Relaxed surfaces of HgIn2S4 (Fd-3m)

Miller indices refer to the conventional cell with roughly a = 10.9 Å. A slab's termination, or an adsorbate's site, needn't be the most stable one. Unless it was free, the lattice is the bulk crystal's, which may come from another functional.

A (100) slab (8 Hg, 16 In and 32 S atoms), relaxed in r2SCAN+rVV10 with the first 26 atoms held:
56
Lattice="7.7031 0 0 0 15.4063 0 0 0 25.2339" pbc="T T F"
S 1.774 1.926 11.148
S 5.93 1.926 11.148
S 1.774 9.629 11.148
S 5.93 9.629 11.148
In 0 0 11.255
In 0 3.852 11.255
In 0 7.703 11.255
In 0 11.555 11.255
S 1.774 5.777 11.363
S 5.93 5.777 11.363
S 1.774 13.481 11.363
S 5.93 13.481 11.363
Hg 3.852 1.926 12.617
Hg 3.852 9.629 12.617
S 0 4.004 13.871
S 0 7.551 13.871
S 0 11.707 13.871
S 0 15.254 13.871
In 1.926 5.777 13.979
In 5.777 5.777 13.979
In 1.926 13.481 13.979
In 5.777 13.481 13.979
S 3.852 4.004 14.086
S 3.852 7.551 14.086
S 3.852 11.707 14.086
S 3.852 15.254 14.086
S 3.852 3.801 8.109
S 3.852 7.754 8.109
S 3.852 0.289 8.218
S 3.852 11.266 8.218
Hg 0 13.481 8.192
S 0 0.363 8.457
S 0 11.191 8.457
S 0 3.647 8.59
S 0 7.908 8.59
In 2.073 2.114 8.666
In 5.63 2.114 8.666
In 2.073 9.44 8.666
In 5.63 9.44 8.666
Hg 3.852 13.481 9.558
Hg 3.852 5.777 9.782
Hg 0 2.092 15.589
Hg 0 9.463 15.589
In 3.852 0.403 16.51
In 3.852 11.152 16.51
In 3.852 3.953 16.605
S 2.045 5.777 16.642
S 5.658 5.777 16.642
In 3.852 7.602 16.605
S 2.304 13.481 16.731
S 5.399 13.481 16.731
Hg 0 13.481 17.001
S 2.086 2.022 17.097
S 5.617 2.022 17.097
S 2.086 9.532 17.097
S 5.617 9.532 17.097

A (311) slab (16 Hg, 32 In and 64 S atoms), relaxed in r2SCAN+rVV10 with the first 42 atoms held:
112
Lattice="13.3422 0 0 4.4474 14.7504 0 0 0 27.4785" pbc="T T F"
S 8.983 3.326 11.438
S 11.206 10.701 11.438
Hg 5.559 0.335 11.686
Hg 7.783 7.71 11.686
In 10.007 1.006 12.097
In 4.447 4.693 12.097
In 11.119 4.693 12.097
In 12.23 8.381 12.097
In 6.671 12.069 12.097
In 13.342 12.069 12.097
Hg 1.112 1.676 12.508
Hg 3.336 9.051 12.508
S 13.254 6.061 12.756
S 15.478 13.436 12.756
S 12.055 2.4 12.951
S 5.559 2.506 13.015
S 6.583 5.902 13.015
S 14.278 9.775 12.951
S 7.783 9.881 13.015
S 8.807 13.277 13.015
In 7.783 3.688 13.739
In 10.007 11.063 13.739
S 8.983 1.473 14.463
S 10.007 4.87 14.463
S 3.511 4.976 14.528
S 11.206 8.849 14.463
S 12.23 12.245 14.463
S 5.735 12.351 14.528
S 2.312 1.314 14.723
S 4.535 8.69 14.723
Hg 14.454 5.699 14.971
Hg 16.678 13.074 14.971
In 4.447 2.682 15.382
In 11.119 2.682 15.382
In 5.559 6.369 15.382
In 6.671 10.057 15.382
In 13.342 10.057 15.382
In 7.783 13.745 15.382
Hg 10.007 7.04 15.792
Hg 12.23 14.415 15.792
S 6.583 4.049 16.041
S 8.807 11.425 16.041
S 7.639 1.839 7.303
S 10.903 12.677 7.301
S 1.639 1.538 7.814
S 9.268 5.372 7.776
S 10.343 8.818 7.786
S 3.75 8.902 7.821
S 2.308 5.246 8.102
In 8.351 7.547 8.134
S 4.542 12.792 8.093
In 11.414 14.658 8.553
In 11.221 6.649 8.88
Hg 12.904 1.798 8.997
In 3.362 3.033 9.012
In 4.207 6.646 8.98
Hg 15.16 9.755 9.042
In 5.368 10.577 8.987
In 6.661 14.063 9.019
Hg 8.199 3.21 9.132
Hg 10.624 11.229 9.133
S 4.488 0.654 9.387
S 6.466 8.114 9.497
S 5.434 4.459 9.635
S 7.602 11.727 9.626
S 10.932 0.643 9.678
S 12.262 4.431 9.7
S 13.344 7.91 9.709
S 14.329 11.906 9.683
In 16.506 13.159 10.277
In 14.412 5.649 10.38
S 12.35 14.383 11.026
S 10.183 6.988 11.248
S 2.299 3.489 11.272
S 3.256 6.87 11.294
S 4.428 10.944 11.284
S 5.479 14.252 11.258
S 12.31 0.498 16.221
S 13.362 3.807 16.194
S 7.607 7.762 16.231
S 14.533 7.88 16.184
S 15.491 11.262 16.207
S 5.44 0.367 16.452
In 3.378 9.102 17.099
In 1.284 1.592 17.202
S 3.461 2.844 17.795
S 4.446 6.841 17.77
S 5.528 10.319 17.778
S 12.356 10.291 17.843
S 6.857 14.108 17.801
S 10.188 3.023 17.853
S 11.324 6.636 17.981
S 13.301 14.096 18.092
Hg 7.166 3.521 18.346
Hg 9.591 11.541 18.347
Hg 2.63 4.995 18.437
In 11.129 0.688 18.459
In 12.421 4.174 18.492
In 13.583 8.104 18.498
In 14.428 11.717 18.466
Hg 4.885 12.952 18.482
In 6.569 8.101 18.598
In 6.376 0.092 18.926
In 9.439 7.203 19.345
S 13.248 1.958 19.386
S 15.482 9.504 19.377
S 14.039 5.848 19.658
S 7.447 5.933 19.692
S 8.522 9.379 19.703
S 16.151 13.212 19.664
S 6.887 2.074 20.177
S 10.151 12.911 20.176

A (100) slab (4 Hg, 8 In and 16 S atoms), relaxed in r2SCAN+rVV10 with the first 14 atoms held:
28
Lattice="7.7031 0 0 0 7.7031 0 0 0 23.9798" pbc="T T F"
Hg 1.926 3.852 9.893
S 5.777 1.774 11.148
S 5.777 5.93 11.148
In 0 0 11.255
In 3.852 0 11.255
S 1.926 1.774 11.363
S 1.926 5.93 11.363
Hg 5.777 3.852 12.617
S 0.152 0 13.871
S 3.699 0 13.871
In 1.926 1.926 13.979
In 1.926 5.777 13.979
S 0.152 3.852 14.086
S 3.699 3.852 14.086
S 3.966 3.852 8.138
S 7.588 3.852 8.138
Hg 1.926 0 8.208
S 4.235 0 8.408
S 7.32 0 8.408
In 5.777 2.207 8.713
In 5.777 5.496 8.713
Hg 5.777 0 16.543
S 1.926 2.061 16.645
In 0.078 3.852 16.613
In 3.774 3.852 16.613
S 1.926 5.642 16.645
S 5.777 2.281 17.167
S 5.777 5.422 17.167

A (110) slab (6 Hg, 12 In and 24 S atoms), relaxed in r2SCAN+rVV10 with the first 14 atoms held:
42
Lattice="7.7031 0 0 0 10.8939 0 0 0 24.1211" pbc="T T F"
In 0 0 11.022
In 3.852 0 11.022
S 4.004 2.616 11.022
S 7.551 2.616 11.022
Hg 1.926 4.085 11.022
Hg 5.777 6.809 11.022
S 0.152 8.278 11.022
S 3.699 8.278 11.022
S 5.777 0.108 12.795
S 1.926 10.786 12.795
In 5.777 2.723 12.947
In 1.926 8.17 12.947
S 5.777 5.339 13.1
S 1.926 5.555 13.1
S 4.052 3.052 6.984
S 7.503 3.052 6.984
S 0.2 7.842 6.984
S 3.651 7.842 6.984
In 0 5.447 7.536
In 3.852 5.447 7.536
Hg 1.926 2.066 7.812
Hg 5.777 8.828 7.812
In 5.777 2.651 9.048
In 1.926 8.243 9.048
S 5.777 5.273 9.085
S 1.926 5.621 9.085
S 5.777 0.041 9.157
S 1.926 10.853 9.157
S 0.028 2.776 14.709
S 3.824 2.776 14.709
S 3.879 8.118 14.709
S 7.676 8.118 14.709
In 0 5.447 14.986
In 3.852 5.447 14.986
Hg 1.926 0.911 15.309
Hg 5.777 9.983 15.309
In 5.777 2.613 16.34
In 1.926 8.281 16.34
S 5.777 5.1 16.705
S 1.926 5.794 16.705
S 5.777 0.424 17.316
S 1.926 10.47 17.316

A (210) slab (10 Hg, 20 In and 40 S atoms), relaxed in r2SCAN+rVV10 with the first 28 atoms held:
70
Lattice="10.8939 0 0 -5.4469 12.1797 0 0 0 26.0551" pbc="T T F"
Hg 9.532 1.827 10.824
S 5.555 6.042 11.289
In 5.447 0 11.433
S 2.831 0.144 11.385
In -2.723 6.09 11.433
S 2.616 12.035 11.481
S -0.108 6.138 11.577
Hg -4.085 10.353 12.042
S 5.339 2.388 12.507
S 2.616 8.67 12.603
In 2.723 2.436 12.651
S -2.616 8.381 12.699
In 0 8.526 12.651
S 0.108 2.484 12.795
Hg 4.085 6.699 13.26
S 0.108 10.914 13.724
S 8.278 5.016 13.821
S 2.616 4.728 13.917
In 0 4.872 13.869
In 2.723 10.962 13.869
S 5.339 11.01 14.013
Hg 6.809 3.045 14.478
S -0.108 7.26 14.942
S 2.616 1.362 15.039
S 8.278 1.074 15.135
In 0 1.218 15.087
In -2.723 7.308 15.087
S 5.555 7.356 15.231
S 3.245 10.886 7.061
S -0.393 5.15 7.181
S -3.077 11.501 7.538
S 5.779 4.969 7.749
In 8.265 5.171 8.024
Hg 7.176 0.158 8.065
In 5.346 11.444 8.176
S -0.007 1.649 8.691
S 2.808 7.546 8.734
Hg -1.981 9.766 8.885
S 5.352 1.263 9.054
In 5.254 7.119 9.063
S -3.015 7.471 9.082
In 2.462 1.306 9.178
Hg 0.782 5.846 9.206
S 5.315 9.716 9.984
S 2.877 3.572 10.105
In 5.452 3.675 10.163
S 8.058 3.826 10.188
In 2.763 9.551 10.26
S 0.105 9.831 10.251
Hg -1.271 11.747 15.84
S 0.09 3.606 16.18
S -2.832 9.64 16.206
S 2.825 9.741 16.253
S 5.359 3.738 16.41
In 5.429 9.787 16.486
In 2.726 3.607 16.657
S 7.952 5.981 17.396
In 5.317 6.241 17.436
Hg 1.107 7.777 17.396
In 2.725 12.095 17.394
S 5.277 12.159 17.427
Hg 8.964 3.623 17.629
S 2.866 5.93 17.75
S 0.222 11.764 17.8
In 5.379 2.005 18.28
In -2.572 8.333 18.379
S 5.826 8.432 18.734
S 3.064 2.356 18.79
S 7.818 2.006 19.006
S -0.358 8.391 19.256
